Relaxed structures from a DFT study of the aqueous cleavage of the Ga-N bond of [Ga(OH)3-NH2]⁻ (a cluster model of GaN in an alkali) by acid hydrolysis with H3O⁺; 3 further explicit waters, hydrolysis

They can include metastable forms and fragments. Learned potentials proposed many of the starting structures.

The reactants' complex (1 Ga, 14 H, 1 N and 7 O atoms, singlet), relaxed in B3LYP-D4 in a continuum of water:
23
pbc="F F F"
O -1.885 -1.703 2.314
Ga -0.77 -0.701 1.242
O 0.329 2.25 -1.035
O -0.643 -1.532 -0.42
N -1.547 1.102 0.878
O 2.349 0.696 -0.138
O 0.878 -0.24 1.958
O -1.154 0.304 -2.453
O 1.79 -1.611 -1.608
H -1.866 -1.397 3.233
H 0.613 3.155 -1.229
H -1.165 -2.347 -0.464
H -2.468 1.036 0.435
H -1.662 1.644 1.74
H 1.313 -0.993 2.385
H 2.283 -0.087 -0.732
H 1.142 1.756 -0.741
H 1.889 0.385 0.684
H -0.652 1.062 -2.089
H -0.934 1.646 0.242
H -1.032 -0.394 -1.769
H 0.903 -1.666 -1.166
H 2.29 -2.367 -1.266

The products' complex (1 Ga, 14 H, 1 N and 7 O atoms, singlet), relaxed in B3LYP-D4 in a continuum of water:
23
pbc="F F F"
O 1.27 -0.216 1.898
Ga 0.435 -1.496 0.826
O 0.023 -3.093 1.674
O 1.653 -1.641 -0.58
N -1.386 1.869 0.708
O 1.418 0.664 -2.012
O 1.398 2.061 0.399
O -1.332 0.141 -2.323
O -1.218 -0.839 0.203
H 0.762 -0.04 2.704
H 0.809 -3.501 2.066
H 1.456 -2.401 -1.147
H -1.96 2.355 0.012
H -1.702 2.129 1.647
H 0.464 0.596 -2.24
H 1.585 -0.193 -1.539
H 1.451 1.667 -0.506
H 1.444 1.267 0.993
H -0.375 2.126 0.586
H -1.449 -0.569 -2.971
H -1.333 -0.309 -1.438
H -1.959 -1.403 0.469
H -1.455 0.825 0.572
